Relaxed point defects in K3BO3 (P21/c)

Each is one defect in a periodic cell, named by the atoms that it adds and removes. Nearby atoms may have rearranged, and its site needn't be the most stable one. Unless it was free, the lattice is the bulk crystal's, which may come from another functional.

One interstitial H atom (B8HK24O24, charge +1), loosely relaxed in r2SCAN+rVV10:
57
Lattice="8.2611 -5.2263 0.1437 8.2611 5.2263 0.1437 -2.5641 0 10.2438" pbc="T T T"
K 6.129 0.784 0.255
O 10.754 -3.446 0.433
K 13.917 0.745 0.405
H 8.475 -4.782 0.544
O 10.948 1.776 0.539
O 8.598 -4.154 1.298
B 9.82 -3.324 1.397
O 8.782 1.157 1.399
B 9.913 1.967 1.459
K 7.63 -1.305 1.66
K 7.579 3.714 1.82
K 4.469 -2.415 2.092
K 4.357 2.756 2.076
O 9.863 -2.516 2.481
O 10.059 2.935 2.459
O 5.273 0.276 2.876
O 13.516 0.224 3.064
K 2.574 0.142 3.279
K 10.81 0.174 3.394
K 7.567 -3.971 3.761
K 7.595 1.246 3.795
B 5.425 -0.618 3.948
O 6.543 -1.439 4.032
B 13.642 -0.658 4.147
O 6.518 3.786 4.163
O 4.433 -0.715 4.915
K 9.233 -1.867 5.136
O 12.606 -0.774 5.066
K 9.156 3.361 5.164
K 4.736 -3.312 5.378
O 1.37 0.793 5.488
K 4.806 1.913 5.478
O 9.576 0.781 5.634
O 7.487 -3.738 6.432
B 0.348 0.682 6.425
O 7.459 1.46 6.537
B 8.583 0.647 6.6
K 6.394 -1.23 6.77
K 6.369 4.012 6.893
K 3.191 -0.14 7.149
K 11.443 -0.117 7.284
O 0.483 -0.22 7.488
O 8.75 -0.271 7.648
O 3.955 -2.823 8.007
O 4.16 2.615 8.096
K 9.57 2.426 8.433
K 9.649 -2.754 8.491
K 6.346 -3.751 8.694
K 6.338 1.389 8.911
B 4.101 -1.937 9.08
O 5.25 -1.157 9.198
B 4.198 3.442 9.219
O 5.264 4.34 9.432
O 3.072 -1.786 10.01
K 0.034 -0.799 10.09
O 3.148 3.388 10.13
K 7.868 -0.758 10.243

One interstitial H atom (B8HK24O24, charge -1), loosely relaxed in r2SCAN+rVV10:
57
Lattice="8.2611 -5.2263 0.1437 8.2611 5.2263 0.1437 -2.5641 0 10.2438" pbc="T T T"
K 6.172 0.696 0.27
O 10.21 -2.598 0.417
O 10.788 2.011 0.538
H 3.795 0.352 0.637
K 14.437 0.726 0.568
O 8.732 -4.205 1.438
O 8.696 1.191 1.371
B 9.654 -3.155 1.541
K 7.796 -1.3 1.55
B 9.813 1.998 1.524
K 7.569 3.761 1.749
K 4.36 -2.096 1.929
K 4.274 2.579 1.991
O 9.951 2.8 2.656
O 9.921 -2.581 2.797
O 13.457 0.129 2.995
O 5.344 0.409 3.08
K 2.538 0.126 3.224
K 10.768 0.09 3.375
K 7.55 -3.949 3.786
K 7.656 1.263 3.793
O 6.549 -1.472 4.003
B 5.457 -0.612 4.008
B 13.621 -0.712 4.101
O 6.514 3.76 4.12
O 4.439 -0.775 4.95
O 12.611 -0.789 5.06
K 9.201 3.328 5.22
K 4.704 -3.331 5.313
K 9.275 -1.947 5.288
K 4.792 1.866 5.389
O 1.224 0.711 5.488
O 9.571 0.74 5.63
B 0.227 0.62 6.447
O 7.378 -3.774 6.533
O 7.465 1.497 6.52
B 8.587 0.682 6.611
K 6.438 -1.269 6.757
K 6.308 3.951 6.816
K 3.118 -0.12 7.115
K 11.395 -0.151 7.306
O 0.365 -0.306 7.483
O 8.744 -0.193 7.687
O 3.845 -2.852 7.904
O 3.887 2.358 8.054
K 9.495 2.577 8.583
K 9.395 -3.077 8.78
K 6.157 -3.737 8.865
O 5.027 -0.997 8.916
K 6.321 1.254 8.913
B 4.044 -1.961 8.973
B 4.002 3.283 9.09
O 5.105 4.12 9.177
K -0.698 -0.726 10.046
O 2.991 3.407 10.043
O 3.24 -2.044 10.091
K 8.815 -0.42 10.28

One interstitial H atom (B8HK24O24, atomic moments summing to 0.5 μB), loosely relaxed in r2SCAN+rVV10:
57
Lattice="8.2611 -5.2263 0.1437 8.2611 5.2263 0.1437 -2.5641 0 10.2438" pbc="T T T"
K 6.114 0.675 0.282
O 10.677 -3.226 0.404
H 3.164 1.256 0.368
K 14.232 0.683 0.48
O 10.84 1.867 0.549
O 8.693 -4.131 1.408
O 8.713 1.138 1.393
B 9.716 -3.256 1.52
B 9.832 1.949 1.507
K 7.646 -1.325 1.721
K 7.607 3.82 1.704
K 4.401 -2.314 2.02
K 4.45 2.743 2.081
O 9.969 -2.398 2.547
O 9.959 2.842 2.575
O 5.313 0.336 3.042
O 13.483 0.248 3.063
K 2.569 0.113 3.282
K 10.807 0.177 3.412
K 7.548 -3.973 3.801
K 7.614 1.306 3.813
B 5.429 -0.633 4.035
O 6.538 -1.47 4.095
B 13.634 -0.653 4.124
O 6.508 3.781 4.08
O 4.403 -0.777 4.968
O 12.62 -0.772 5.068
K 9.167 -1.873 5.171
K 9.219 3.346 5.223
K 4.744 -3.329 5.388
K 4.702 1.872 5.404
O 1.299 0.786 5.513
O 9.575 0.769 5.666
B 0.267 0.634 6.437
O 7.408 -3.774 6.505
O 7.45 1.473 6.546
B 8.576 0.667 6.63
K 6.388 -1.26 6.801
K 6.329 3.931 6.785
K 3.115 -0.178 7.206
K 11.419 -0.132 7.321
O 0.387 -0.321 7.448
O 8.736 -0.244 7.681
O 3.983 -2.826 7.985
O 3.94 2.36 8.027
K 9.53 -2.777 8.417
K 9.568 2.486 8.576
K 6.228 -3.888 8.826
K 6.273 1.36 8.894
B 4.178 -1.989 9.095
B 4.05 3.256 9.094
O 5.297 -1.168 9.184
O 5.158 4.089 9.192
K -0.59 -0.854 10.024
O 3.237 -1.972 10.107
O 3.044 3.336 10.051
K 7.932 -0.648 10.243
